Relaxed surfaces of YCa7Pd8 (Pm-3m)

Miller indices refer to the conventional cell with roughly a = 7.0 Å. A slab's termination, or an adsorbate's site, needn't be the most stable one. Unless it was free, the lattice is the bulk crystal's, which may come from another functional.

A (110) slab (21 Ca, 24 Pd and 3 Y atoms), relaxed in r2SCAN with the first 16 atoms held:
48
Lattice="7.0084 0 0 0 9.9114 0 0 0 27.7507" pbc="T T F"
Pd 1.709 4.956 12.606
Pd 5.3 4.956 12.606
Pd 1.709 0 12.729
Pd 5.3 0 12.729
Ca 0 2.478 12.667
Ca 3.504 2.478 12.667
Ca 0 7.434 12.667
Ca 3.504 7.434 12.667
Y 0 0 15.145
Ca 3.504 0 15.145
Pd 1.709 2.416 15.145
Pd 5.3 2.416 15.145
Ca 0 4.956 15.145
Ca 3.504 4.956 15.145
Pd 1.709 7.495 15.145
Pd 5.3 7.495 15.145
Ca 0 2.28 7.569
Ca 3.504 2.624 7.642
Ca 3.504 7.287 7.642
Ca 0 7.631 7.569
Pd 1.517 4.956 7.935
Pd 5.491 4.956 7.935
Pd 1.989 0 7.961
Pd 5.02 0 7.961
Pd 1.691 2.522 10.042
Pd 5.318 2.522 10.042
Pd 1.691 7.389 10.042
Pd 5.318 7.389 10.042
Ca 0 0 10.2
Y 0 4.956 10.217
Ca 3.504 4.956 10.187
Ca 3.504 0 10.302
Ca 0 2.481 17.57
Ca 3.504 2.473 17.624
Ca 0 7.43 17.57
Ca 3.504 7.438 17.624
Pd 1.696 0 17.677
Pd 5.312 0 17.677
Pd 1.764 4.956 17.805
Pd 5.244 4.956 17.805
Pd 1.662 2.573 19.889
Pd 5.346 2.573 19.889
Pd 1.662 7.338 19.889
Pd 5.346 7.338 19.889
Y 0 4.956 20.045
Ca 0 0 20.189
Ca 3.504 0 20.164
Ca 3.504 4.956 20.301

A (211) slab (28 Ca, 32 Pd and 4 Y atoms), relaxed in r2SCAN with the first 24 atoms held:
64
Lattice="9.9114 0 0 0 12.139 0 0 0 26.8157" pbc="T T F"
Pd 0 3.06 11.906
Ca 0 0 11.977
Y 4.956 0 11.977
Pd 4.956 2.959 11.977
Ca 0 6.069 11.977
Ca 4.956 6.069 11.977
Pd 0 9.079 12.048
Pd 4.956 9.18 11.977
Pd 2.539 0.986 13.372
Pd 7.372 0.986 13.372
Ca 2.478 4.046 13.408
Ca 7.434 4.046 13.408
Pd 2.416 7.106 13.443
Pd 7.495 7.106 13.443
Ca 2.478 10.116 13.408
Ca 7.434 10.116 13.408
Ca 0 2.023 14.838
Ca 4.956 2.023 14.838
Pd 0 5.133 14.838
Y 0 8.093 14.838
Ca 4.956 8.093 14.838
Pd 0 11.052 14.838
Pd 4.956 11.152 14.767
Pd 4.956 5.033 14.909
Ca 7.449 0.551 7.631
Ca 7.434 6.67 7.593
Pd 7.543 3.552 8.059
Pd 7.523 9.667 8.139
Ca 4.853 4.221 8.997
Ca 4.863 10.242 8.962
Ca 0.175 10.352 9.033
Y 0.029 4.264 9.135
Pd 9.66 1.346 9.313
Pd 9.675 7.193 9.3
Pd 5.164 1.118 9.386
Pd 5.212 7.229 9.362
Ca 2.453 1.773 10.326
Pd 7.452 5.341 10.294
Ca 2.475 7.821 10.368
Pd 7.375 11.411 10.378
Pd 2.418 4.784 10.634
Ca 7.402 2.28 10.669
Ca 7.455 8.349 10.681
Pd 2.581 10.917 10.713
Ca 2.446 5.813 16.147
Pd 7.537 9.315 16.103
Ca 2.499 11.883 16.135
Pd 7.374 3.309 16.181
Ca 7.431 0.271 16.448
Pd 2.419 8.82 16.438
Pd 2.496 2.751 16.522
Ca 7.409 6.32 16.49
Pd 0.209 6.974 17.43
Pd 0.256 0.863 17.453
Pd 4.72 0.9 17.515
Pd 4.704 6.747 17.502
Y 4.985 3.829 17.681
Ca 9.808 3.872 17.819
Ca 5.131 9.88 17.783
Ca 9.819 9.99 17.854
Pd 2.567 10.565 18.677
Pd 2.587 4.54 18.756
Ca 2.478 1.423 19.223
Ca 2.494 7.542 19.185

A (321) slab (42 Ca, 48 Pd and 6 Y atoms), relaxed in r2SCAN with the first 32 atoms held:
96
Lattice="12.139 0 0 4.0463 15.1399 0 0 0 25.7181" pbc="T T F"
Pd 7.106 3.798 11.396
Pd 9.079 11.422 11.443
Ca 4.046 3.785 11.466
Ca 10.116 3.785 11.466
Pd 13.125 3.772 11.536
Pd 3.06 11.288 11.489
Ca 6.069 11.355 11.466
Ca 12.139 11.355 11.466
Pd 5.033 1.028 12.356
Ca 2.023 1.081 12.402
Ca 8.093 1.081 12.402
Pd 11.152 1.135 12.449
Y 4.046 8.651 12.402
Pd 7.006 8.651 12.402
Ca 10.116 8.651 12.402
Pd 13.226 8.651 12.402
Ca 2.023 5.948 13.339
Ca 8.093 5.948 13.339
Pd 5.033 6.015 13.316
Ca 4.046 13.518 13.339
Pd 7.106 13.531 13.269
Ca 10.116 13.518 13.339
Pd 11.152 5.881 13.362
Pd 13.125 13.504 13.409
Pd 5.033 10.761 14.229
Pd 2.959 3.244 14.275
Ca 6.069 3.244 14.275
Pd 9.18 3.244 14.275
Y 12.139 3.244 14.275
Ca 8.093 10.814 14.275
Ca 14.162 10.814 14.275
Pd 11.152 10.868 14.322
Ca 10.55 7.129 7.635
Ca 6.412 14.704 7.621
Ca 4.423 7.08 7.693
Ca 12.546 14.719 7.704
Pd 7.443 6.708 7.999
Pd 13.525 6.685 8.119
Pd 9.371 14.275 8.088
Pd 15.503 14.282 8.128
Ca 10.434 11.721 8.546
Ca 2.307 4.126 8.566
Ca 4.327 11.727 8.579
Y 8.346 4.265 8.689
Pd 5.408 4.555 8.823
Pd 11.267 4.591 8.819
Pd 7.354 12.175 8.819
Pd 13.434 12.18 8.86
Ca 5.852 1.697 9.358
Ca 11.902 1.692 9.407
Ca 7.906 9.26 9.415
Ca 13.936 9.257 9.391
Pd 2.873 1.471 9.744
Pd 8.865 1.634 9.714
Pd 10.936 9.078 9.744
Pd 4.875 9.09 9.785
Pd 9.269 6.544 10.271
Pd 5.265 14.124 10.305
Pd 11.223 14.136 10.324
Pd 3.189 6.611 10.39
Ca 6.216 6.497 10.63
Y 8.219 14.047 10.605
Ca 12.273 6.468 10.656
Ca 14.29 14.068 10.687
Ca 3.9 0.547 15.08
Ca 9.962 0.556 15.097
Ca 5.937 8.119 15.081
Ca 12.008 8.127 15.102
Pd 6.917 0.445 15.439
Pd 0.836 0.588 15.384
Pd 2.927 8.053 15.359
Pd 8.941 8.073 15.409
Pd 13.309 5.448 15.963
Pd 9.337 13.074 16.017
Pd 15.223 13.08 15.993
Pd 7.278 5.514 16.059
Y 12.287 12.935 16.234
Ca 4.259 5.372 16.336
Ca 6.247 12.91 16.306
Ca 10.315 5.37 16.356
Pd 10.972 2.511 16.796
Pd 4.85 2.47 16.853
Pd 6.841 9.972 16.946
Pd 12.816 10.14 16.878
Ca 7.875 2.808 17.188
Ca 1.817 2.876 17.242
Ca 3.726 10.443 17.183
Ca 9.812 10.486 17.256
Pd 2.636 0.253 17.616
Pd 8.722 0.119 17.665
Pd 4.813 7.889 17.665
Pd 10.654 7.879 17.709
Y 7.729 7.517 17.904
Ca 13.736 7.502 18.016
Ca 15.769 15.055 18.034
Ca 9.664 15.059 18.082

A (111) slab (21 Ca, 24 Pd and 3 Y atoms), relaxed in r2SCAN with the first 20 atoms held:
48
Lattice="9.9114 0 0 4.9557 8.5835 0 0 0 27.3386" pbc="T T F"
Pd 2.416 1.395 11.596
Pd 7.495 1.395 11.596
Pd 4.956 5.793 11.596
Pd 9.911 5.722 11.696
Ca 4.956 2.861 12.633
Ca 9.911 2.861 12.633
Ca 7.434 7.153 12.633
Ca 12.389 7.153 12.633
Pd 0 0 13.569
Pd 7.495 4.327 13.669
Pd 12.328 4.327 13.669
Pd 9.911 8.513 13.669
Ca 2.478 1.431 14.656
Ca 7.434 1.431 14.656
Ca 4.956 5.722 14.656
Y 9.911 5.722 14.656
Pd 9.911 2.932 15.642
Pd 7.495 7.117 15.642
Pd 12.328 7.117 15.642
Pd 4.956 2.861 15.743
Pd 0 0 8.051
Ca 2.473 1.428 8.501
Ca 7.438 1.428 8.501
Ca 4.956 5.728 8.501
Ca 9.911 5.722 8.665
Pd 9.911 2.767 9.634
Pd 7.352 7.2 9.634
Pd 12.471 7.2 9.634
Pd 4.956 2.861 9.703
Y 0 0 10.691
Ca 7.437 4.294 10.673
Ca 12.386 4.294 10.673
Ca 9.911 8.58 10.673
Ca 4.956 0.002 16.604
Ca 2.48 4.291 16.604
Ca 7.432 4.291 16.604
Ca 0 0 16.686
Pd 9.911 5.722 17.559
Pd 2.532 1.462 17.774
Pd 7.379 1.462 17.774
Pd 4.956 5.66 17.774
Y 4.956 2.861 18.755
Ca 9.911 2.966 18.83
Ca 7.524 7.101 18.83
Ca 12.299 7.101 18.83
Pd 4.956 0.193 19.307
Pd 2.645 4.196 19.307
Pd 7.267 4.196 19.307
